Relaxed structures: P6222 NbSi2(0001) on P63/mmc WS2(0001)

3 cells of NbSi2(0001) on 7 of WS2(0001), with [01-10] along [5-4-10]; the film is strained by +1.1% and +1.1% in the plane and −0.3% along its normal. The learned potential PET-MAD placed the film on the substrate, for up to three pairs of terminations. DFT then relaxed up to 6 Å on each side of the interface, with the rest of the substrate held and the rest of the film rigid, and the same atoms of each slab alone.

The interface (18 Nb, 56 S, 36 Si and 28 W atoms), relaxed in r2SCAN+rVV10:
138
Lattice="-1.5837 8.2292 0 -6.3348 -5.4861 0 0 0 50.4" pbc="T T F"
S -6.334 -1.83 7.583
S -3.166 -1.83 7.583
S -4.75 0.913 7.583
S -1.583 0.913 7.583
S -6.334 3.656 7.583
S -3.166 3.656 7.583
S -1.583 6.4 7.583
W -6.335 -3.659 9.145
W -4.752 -0.916 9.145
W -1.584 -0.916 9.145
W -6.335 1.827 9.145
W -3.168 1.827 9.145
W -4.752 4.57 9.145
W -1.584 4.57 9.145
S -6.335 -1.829 10.707
S -3.167 -1.829 10.707
S -4.751 0.914 10.707
S -1.584 0.914 10.707
S -6.335 3.657 10.707
S -3.167 3.657 10.707
S -1.584 6.4 10.707
S -6.335 -3.657 13.76
S -4.751 -0.914 13.76
S -1.584 -0.914 13.76
S -6.335 1.829 13.76
S -3.167 1.829 13.76
S -4.751 4.572 13.76
S -1.584 4.572 13.76
W -6.335 -1.829 15.322
W -3.167 -1.829 15.322
W -4.751 0.914 15.322
W -1.584 0.914 15.322
W -6.335 3.657 15.322
W -3.167 3.657 15.322
W -1.584 6.401 15.322
S -6.335 -3.657 16.883
S -4.751 -0.914 16.883
S -1.584 -0.914 16.883
S -6.335 1.829 16.883
S -3.167 1.829 16.883
S -4.751 4.572 16.883
S -1.584 4.572 16.883
S -6.335 -1.829 19.97
S -3.167 -1.829 19.97
S -4.751 0.914 19.97
S -1.584 0.914 19.97
S -6.335 3.657 19.97
S -3.167 3.657 19.97
S -1.584 6.401 19.97
W -6.335 -3.657 21.531
W -4.751 -0.914 21.531
W -1.584 -0.914 21.531
W -6.335 1.829 21.531
W -3.167 1.829 21.531
W -4.751 4.572 21.531
W -1.584 4.572 21.531
S -6.335 -1.829 23.093
S -3.167 -1.829 23.093
S -4.751 0.914 23.093
S -1.584 0.914 23.093
S -6.335 3.657 23.093
S -3.167 3.657 23.093
S -1.584 6.401 23.093
S -6.352 -3.565 26.143
S -1.569 -0.851 26.211
S -4.757 -0.813 26.163
S -6.382 1.894 26.218
S -3.186 1.93 26.168
S -4.752 4.649 26.156
S -1.594 4.701 26.229
W -3.185 -1.755 27.726
W -6.337 -1.742 27.727
W -4.757 1.014 27.746
W -1.601 1.005 27.718
W -6.345 3.752 27.711
W -3.175 3.751 27.751
W -1.603 6.496 27.847
S -6.353 -3.577 29.252
S -4.748 -0.832 29.285
S -3.162 1.92 29.287
S -4.775 4.657 29.296
S -1.688 -0.794 29.375
S -6.303 1.984 29.377
S -1.551 4.6 29.392
Nb -2.637 -0.658 31.929
Si -4.967 -2.5 32.028
Si -0.567 1.189 31.987
Si -3.384 2.133 31.997
Nb -5.945 2.876 31.953
Nb -1.161 4.066 32.014
Si -5.285 0.213 32.116
Si -3.59 4.971 32.113
Si -1.657 6.705 32.155
Si -5.649 -4.827 34.155
Nb -3.527 -2.951 34.197
Si -6.137 -1.951 34.182
Si -1.387 -1.041 34.187
Si -4.041 -0.268 34.179
Nb -1.943 1.636 34.189
Si -4.584 2.614 34.171
Si -2.478 4.293 34.211
Nb -6.673 0.711 34.285
Nb -5.888 -3.398 36.365
Si -3.853 -1.542 36.375
Si -6.328 -0.699 36.398
Si -1.594 0.241 36.374
Nb -4.308 1.177 36.367
Si -7.035 2.136 36.391
Si -2.272 3.02 36.385
Si -4.758 3.894 36.377
Nb -2.722 5.748 36.372
Si -4.851 -2.422 38.561
Nb -2.723 -0.655 38.566
Si -5.345 0.199 38.561
Si -0.594 1.113 38.561
Si -3.267 2.15 38.561
Nb -5.89 3.003 38.566
Nb -1.139 3.917 38.566
Si -3.761 4.771 38.561
Si -1.684 6.722 38.561
Si -5.679 -4.808 40.736
Nb -3.515 -2.939 40.723
Si -6.1 -1.984 40.737
Si -1.349 -1.069 40.737
Si -4.095 -0.236 40.736
Nb -6.682 0.719 40.723
Nb -1.931 1.633 40.723
Si -4.516 2.588 40.737
Si -2.511 4.336 40.736
Nb -5.891 -3.399 42.837
Nb -4.307 1.172 42.837
Nb -2.724 5.744 42.837
Si -3.76 -1.496 42.909
Si -6.426 -0.721 42.902
Si -1.675 0.193 42.902
Si -6.928 2.161 42.909
Si -2.177 3.076 42.909
Si -4.842 3.851 42.902

The strained slab of P6222 NbSi2(0001) alone (18 Nb and 36 Si atoms), relaxed in r2SCAN+rVV10:
54
Lattice="-1.5837 8.2292 0 -6.3348 -5.4861 0 0 0 24" pbc="T T F"
Si -4.887 -2.394 6.527
Si -5.363 0.382 6.53
Si -0.615 1.294 6.529
Si -3.302 2.181 6.53
Si -3.779 4.955 6.528
Si -1.716 6.755 6.528
Nb -2.749 -0.545 6.572
Nb -5.917 3.107 6.571
Nb -1.166 4.022 6.573
Si -5.688 -4.731 8.698
Si -6.147 -1.851 8.699
Si -1.396 -0.936 8.698
Si -4.104 -0.159 8.699
Si -4.563 2.721 8.698
Si -2.52 4.413 8.699
Nb -3.541 -2.833 8.754
Nb -6.709 0.823 8.755
Nb -1.958 1.739 8.756
Nb -5.917 -3.291 10.897
Si -3.879 -1.427 10.903
Si -6.372 -0.583 10.904
Si -1.621 0.331 10.904
Nb -4.334 1.281 10.897
Si -7.046 2.231 10.903
Si -2.295 3.146 10.904
Si -4.789 3.989 10.903
Nb -2.75 5.853 10.897
Si -4.878 -2.315 13.086
Nb -2.75 -0.548 13.091
Si -5.372 0.305 13.086
Si -0.621 1.22 13.086
Si -3.295 2.257 13.086
Nb -5.917 3.109 13.091
Nb -1.166 4.023 13.091
Si -3.788 4.877 13.086
Si -1.711 6.828 13.086
Nb -3.542 -2.832 15.248
Nb -6.709 0.825 15.248
Nb -1.958 1.739 15.248
Si -5.706 -4.701 15.261
Si -6.127 -1.877 15.262
Si -1.376 -0.963 15.262
Si -4.122 -0.129 15.261
Si -4.543 2.695 15.262
Si -2.539 4.442 15.261
Nb -5.918 -3.293 17.362
Si -3.788 -1.39 17.433
Si -6.453 -0.615 17.427
Si -1.702 0.3 17.427
Nb -4.335 1.279 17.362
Si -6.955 2.268 17.433
Si -2.204 3.182 17.433
Si -4.87 3.957 17.427
Nb -2.751 5.851 17.362
